Relaxed point defects in ZnBeC2N4 (I-42d)

Each is one defect in a periodic cell, named by the atoms that it adds and removes. Nearby atoms may have rearranged, and its site needn't be the most stable one. Unless it was free, the lattice is the bulk crystal's, which may come from another functional.

One N vacancy (Be10C20N39Zn10, charge +1), relaxed in r2SCAN:
79
Lattice="8.9768 -4.4884 0 4.4884 8.9768 0 6.7326 2.2442 8.8282" pbc="T T T"
Be 6.783 -2.248 0.011
Zn 4.573 0.026 0.004
Be 6.759 2.268 0.008
Zn 8.99 4.528 0.003
Zn 4.57 4.592 0.007
Be 6.752 6.811 0.014
Zn 13.495 4.514 0.197
N 7.8 -1.249 0.997
N 10.203 1.225 0.988
N 5.78 1.258 1.012
N 12.164 3.217 1.015
N 3.292 3.282 0.976
N 7.753 3.286 0.985
N 10.241 5.742 0.99
N 5.781 5.791 1.018
N 7.751 7.84 0.982
C 14.324 5.287 1.973
C 7.745 -1.111 2.213
C 5.767 1.141 2.233
C 10.207 1.096 2.206
C 3.238 3.349 2.199
C 12.147 3.302 2.235
C 7.73 3.372 2.208
C 5.76 5.629 2.234
C 10.24 5.616 2.208
C 7.738 7.905 2.203
N 14.611 5.412 3.109
N 12.19 -1.061 3.416
N 7.718 -0.994 3.431
N 10.192 0.966 3.426
N 7.715 3.451 3.432
N 5.707 5.462 3.446
N 10.22 5.494 3.429
N 7.723 7.971 3.425
N 5.736 1.02 3.452
N 12.187 3.427 3.452
Be 6.717 0.008 4.448
Be 11.194 -0.04 4.414
Zn 4.488 2.239 4.44
Zn 8.943 2.195 4.406
Zn 13.425 2.194 4.437
Be 6.71 4.45 4.423
Be 15.733 4.418 4.447
Be 11.204 4.459 4.401
Zn 8.979 6.727 4.397
Zn 13.386 6.753 4.45
N 10.196 -1.071 5.392
N 12.196 0.945 5.419
N 10.183 3.454 5.393
N 14.663 3.49 5.372
N 12.236 5.449 5.398
N 7.723 5.479 5.397
N 16.65 5.495 5.374
N 10.189 7.968 5.406
N 7.733 0.983 5.471
N 5.721 3.461 5.462
C 12.349 0.952 6.635
C 10.113 3.489 6.606
C 14.57 3.502 6.598
C 7.872 5.487 6.605
C 12.351 5.48 6.621
C 16.785 5.48 6.597
C 10.091 7.984 6.628
C 14.566 7.98 6.615
C 14.646 -1.024 6.687
C 7.832 1.046 6.691
N 10.062 3.536 7.839
N 14.473 3.493 7.818
N 8.035 5.532 7.828
N 12.467 5.522 7.84
N 16.929 5.496 7.812
N 9.994 7.984 7.85
N 14.474 8.04 7.833
N 14.583 -1.009 7.913
N 12.504 0.991 7.851
N 7.964 1.112 7.91
Be 9.3 4.795 8.561
Zn 15.713 2.264 8.813
Be 17.929 4.488 8.827

One N vacancy (Be10C20N39Zn10, charge -1, atomic moments summing to 1.2 μB), loosely relaxed in r2SCAN:
79
Lattice="8.9768 -4.4884 0 4.4884 8.9768 0 6.7326 2.2442 8.8282" pbc="T T T"
Be 6.735 -2.274 0.029
Zn 4.496 -0.029 0.032
Be 2.204 2.148 0.286
Zn 13.613 4.597 0.338
N 7.679 -1.212 0.995
N 5.747 1.229 0.984
N 10.164 1.237 0.973
N 7.735 3.241 0.998
N 12.162 3.229 1.008
N 3.285 3.282 1.033
N 5.735 5.7 1.021
N 10.2 5.695 1.008
N 7.782 7.653 0.959
C 10.294 -3.317 1.66
C 7.705 -1.108 2.217
C 5.766 1.128 2.207
C 10.196 1.128 2.195
C 12.145 3.342 2.224
C 7.731 3.369 2.219
C 5.756 5.598 2.242
C 10.201 5.596 2.231
C 7.753 7.807 2.174
C 3.284 3.407 2.251
N 14.787 5.536 3.001
N 7.754 -1.003 3.435
N 5.773 1.026 3.429
N 10.214 1.026 3.417
N 7.748 3.498 3.441
N 12.169 3.47 3.447
N 7.756 7.946 3.39
N 12.278 -0.957 3.467
N 5.755 5.5 3.466
N 10.185 5.5 3.453
Be 15.664 4.595 4.154
Zn 13.611 6.618 4.167
Be 6.77 0 4.446
Be 11.218 0.008 4.416
Zn 4.54 2.275 4.429
Zn 13.458 2.268 4.41
Be 11.208 4.499 4.446
Zn 8.993 2.263 4.457
Be 6.748 4.492 4.489
Zn 8.932 6.731 4.461
N 14.676 3.602 5.307
N 16.677 5.529 5.316
N 10.213 -1.028 5.36
N 12.222 1.022 5.41
N 12.274 5.518 5.356
N 10.197 7.992 5.406
N 7.754 1.018 5.453
N 5.759 3.47 5.483
N 10.207 3.512 5.499
N 7.744 5.496 5.52
C 14.585 3.556 6.529
C 16.794 5.49 6.537
C 12.342 0.98 6.629
C 12.365 5.508 6.575
C 10.083 7.986 6.627
C 14.557 7.955 6.574
C 14.626 -1.027 6.711
C 7.836 1.019 6.683
C 10.068 3.498 6.723
C 7.85 5.432 6.747
N 12.452 0.961 7.848
N 14.472 3.497 7.755
N 12.457 5.499 7.804
N 16.914 5.483 7.762
N 14.425 7.937 7.798
N 9.96 7.957 7.846
N 14.518 -1.04 7.928
N 9.93 3.449 7.941
N 12.424 10.005 7.902
N 7.931 5.385 7.969
Zn 15.654 2.241 8.806
Be 13.462 4.488 8.792
Be 17.921 4.501 8.805
Zn 11.223 6.719 8.819
Zn 15.7 6.727 8.801
Be 13.45 8.955 8.817

One N vacancy (Be10C20N39Zn10, charge -3), loosely relaxed in r2SCAN:
79
Lattice="8.9768 -4.4884 0 4.4884 8.9768 0 6.7326 2.2442 8.8282" pbc="T T T"
Be 6.885 -2.415 0.025
Zn 8.963 4.453 0.01
Be 6.776 6.676 0.031
Zn 4.577 -0.396 0.137
Zn 4.835 8.936 0.389
Be 2.589 1.631 0.552
N 7.807 -1.343 1
N 5.735 1.112 0.994
N 10.218 1.158 1.016
N 12.203 3.14 1.04
N 7.702 3.213 1.001
N 5.666 5.587 0.974
N 10.295 5.606 0.981
N 7.689 7.599 0.987
N 3.266 3.075 1.105
C 1.756 0.575 1.768
C 7.185 8.402 2.006
C 7.706 -1.116 2.204
C 5.709 1.129 2.22
C 10.194 1.138 2.239
C 12.131 3.345 2.242
C 7.687 3.37 2.218
C 5.669 5.584 2.197
C 10.227 5.596 2.208
C 3.234 3.349 2.305
N 14.912 5.694 3.081
N 7.578 8.26 3.273
N 7.672 -0.919 3.408
N 5.703 1.134 3.445
N 7.693 3.529 3.432
N 5.668 5.566 3.426
N 10.146 5.588 3.427
N 12.281 -0.814 3.48
N 10.176 1.118 3.465
N 12.114 3.552 3.456
Zn 13.618 6.655 4.046
Zn 8.729 6.984 4.09
Be 15.735 4.834 4.176
Be 6.694 0.066 4.429
Be 11.197 0.107 4.443
Zn 13.465 2.388 4.398
Be 6.716 4.607 4.43
Zn 8.936 2.348 4.51
Zn 4.515 2.389 4.477
Be 11.145 4.599 4.459
N 10.183 -0.954 5.339
N 7.724 5.652 5.254
N 7.705 1.056 5.414
N 12.21 1.116 5.427
N 14.6 3.61 5.448
N 12.226 5.605 5.364
N 16.699 5.684 5.439
N 10.12 8.056 5.37
N 5.781 3.579 5.518
N 10.157 3.593 5.532
C 7.803 5.614 6.492
C 12.439 0.945 6.619
C 7.802 0.957 6.644
C 12.344 5.505 6.576
C 16.832 5.538 6.643
C 10.042 7.965 6.583
C 14.577 7.952 6.557
C 14.753 -1.043 6.745
C 14.537 3.517 6.657
C 10.104 3.487 6.764
N 7.881 5.543 7.698
N 12.631 0.811 7.82
N 12.433 5.415 7.805
N 9.947 7.873 7.811
N 14.476 7.877 7.78
N 12.395 9.845 7.849
N 14.474 3.446 7.892
N 16.94 5.425 7.864
N 14.7 -1.175 7.96
N 10.063 3.329 7.971
Zn 15.724 2.178 8.8
Be 13.439 4.409 8.818
Be 17.966 4.42 8.825
Zn 11.134 6.595 8.81

One N vacancy (Be10C20N39Zn10, charge -2, atomic moments summing to 0.6 μB), loosely relaxed in r2SCAN:
79
Lattice="8.9768 -4.4884 0 4.4884 8.9768 0 6.7326 2.2442 8.8282" pbc="T T T"
Be 6.852 -2.321 0.015
Zn 8.957 4.527 0.027
Zn 4.488 -0.212 0.147
Be 6.771 6.786 0.062
Zn 0.378 0.087 0.399
N 7.826 -1.283 0.991
N 5.758 1.183 0.991
N 10.251 1.186 0.987
N 3.261 3.195 1.005
N 7.729 3.247 1.006
N 12.223 3.197 1.005
N 5.717 5.672 1.013
N 10.292 5.683 0.979
N 7.668 7.711 1.028
C 6.021 9.372 2.029
C 7.154 8.366 2.123
C 7.735 -1.106 2.204
C 5.738 1.133 2.215
C 10.224 1.11 2.208
C 3.227 3.333 2.223
C 7.699 3.382 2.224
C 12.163 3.35 2.211
C 5.711 5.602 2.234
C 10.232 5.621 2.2
N 14.724 5.476 3.224
N 7.69 -0.961 3.415
N 12.221 -0.983 3.431
N 10.188 1.026 3.43
N 5.722 1.071 3.44
N 7.692 3.507 3.444
N 12.15 3.517 3.431
N 10.154 5.557 3.421
N 7.582 8.172 3.371
N 5.684 5.516 3.461
Zn 8.801 6.932 4.117
Zn 13.536 6.633 4.16
Be 15.657 4.626 4.349
Be 6.702 0.027 4.434
Be 11.191 0.008 4.425
Zn 8.926 2.253 4.432
Zn 13.435 2.325 4.407
Be 11.169 4.542 4.401
Zn 4.485 2.27 4.46
Be 6.697 4.529 4.453
N 10.164 -1.021 5.356
N 7.709 1.019 5.419
N 12.201 1.019 5.414
N 10.178 3.502 5.393
N 14.626 3.567 5.435
N 12.205 5.54 5.376
N 7.732 5.557 5.4
N 10.134 8.007 5.368
N 5.736 3.499 5.493
N 16.66 5.599 5.458
C 12.391 0.947 6.626
C 10.136 3.479 6.618
C 7.91 5.478 6.601
C 12.351 5.494 6.587
C 10.055 7.964 6.585
C 14.554 7.966 6.578
C 14.707 -1.043 6.727
C 7.799 0.995 6.652
C 14.577 3.504 6.651
C 16.808 5.528 6.669
N 12.566 0.91 7.837
N 10.094 3.448 7.842
N 8.065 5.427 7.829
N 12.486 5.466 7.813
N 9.967 7.914 7.813
N 14.467 7.97 7.803
N 14.683 -1.08 7.949
N 14.526 3.45 7.881
N 16.937 5.484 7.889
N 12.394 9.951 7.862
Be 9.184 4.525 8.712
Zn 15.774 2.187 8.802
Be 13.476 4.448 8.825
Be 17.986 4.479 8.822
Zn 11.249 6.718 8.803

One N vacancy (Be10C20N39Zn10, atomic moments summing to 0.6 μB), loosely relaxed in r2SCAN:
79
Lattice="8.9768 -4.4884 0 4.4884 8.9768 0 6.7326 2.2442 8.8282" pbc="T T T"
Be 6.811 -2.247 0.016
Zn 4.585 0.006 0.021
Be 6.76 2.282 -0.001
Be 6.771 6.801 0.006
Zn 13.597 4.586 0.332
N 7.784 -1.215 1
N 10.214 1.237 0.982
N 5.777 1.273 1.013
N 12.174 3.231 1.012
N 3.288 3.287 0.981
N 7.761 3.298 0.99
N 10.258 5.738 0.982
N 5.783 5.786 1.026
N 7.833 7.752 0.955
C 14.52 5.064 2.063
C 7.734 -1.1 2.221
C 5.764 1.145 2.234
C 10.207 1.106 2.201
C 3.237 3.349 2.204
C 12.134 3.317 2.229
C 7.727 3.378 2.212
C 5.753 5.628 2.241
C 10.233 5.617 2.2
C 7.691 7.916 2.168
N 14.609 5.416 3.248
N 12.197 -1.055 3.421
N 7.704 -0.999 3.44
N 10.181 0.971 3.419
N 7.7 3.449 3.437
N 10.186 5.495 3.42
N 7.688 7.975 3.396
N 5.733 1.015 3.451
N 12.15 3.435 3.45
N 5.689 5.46 3.453
Zn 13.474 6.665 4.31
Be 11.181 -0.042 4.411
Zn 4.482 2.227 4.449
Zn 8.927 2.188 4.412
Zn 13.414 2.227 4.428
Be 6.691 4.447 4.436
Be 11.182 4.476 4.402
Be 15.656 4.487 4.354
Zn 8.935 6.754 4.36
Be 6.719 -0.005 4.457
N 10.177 -1.058 5.374
N 12.189 0.952 5.407
N 10.16 3.453 5.398
N 14.657 3.49 5.376
N 7.708 5.486 5.398
N 12.205 5.469 5.395
N 16.646 5.488 5.376
N 10.16 7.965 5.4
N 7.718 0.984 5.483
N 5.715 3.449 5.472
C 12.358 0.95 6.621
C 10.106 3.488 6.613
C 14.569 3.506 6.598
C 7.869 5.494 6.603
C 12.339 5.493 6.611
C 16.785 5.481 6.595
C 10.078 7.982 6.621
C 14.555 7.976 6.593
C 14.655 -1.033 6.703
C 7.828 1.049 6.706
N 12.53 0.987 7.835
N 10.07 3.533 7.845
N 14.482 3.509 7.822
N 8.042 5.54 7.826
N 12.479 5.534 7.833
N 16.931 5.505 7.813
N 9.998 7.989 7.845
N 14.463 8.012 7.816
N 14.612 -1.013 7.926
N 7.973 1.121 7.92
Be 9.285 4.778 8.579
Zn 15.709 2.271 8.813
Be 17.945 4.512 8.82
Zn 11.307 6.834 8.821
Zn 15.726 6.785 8.816
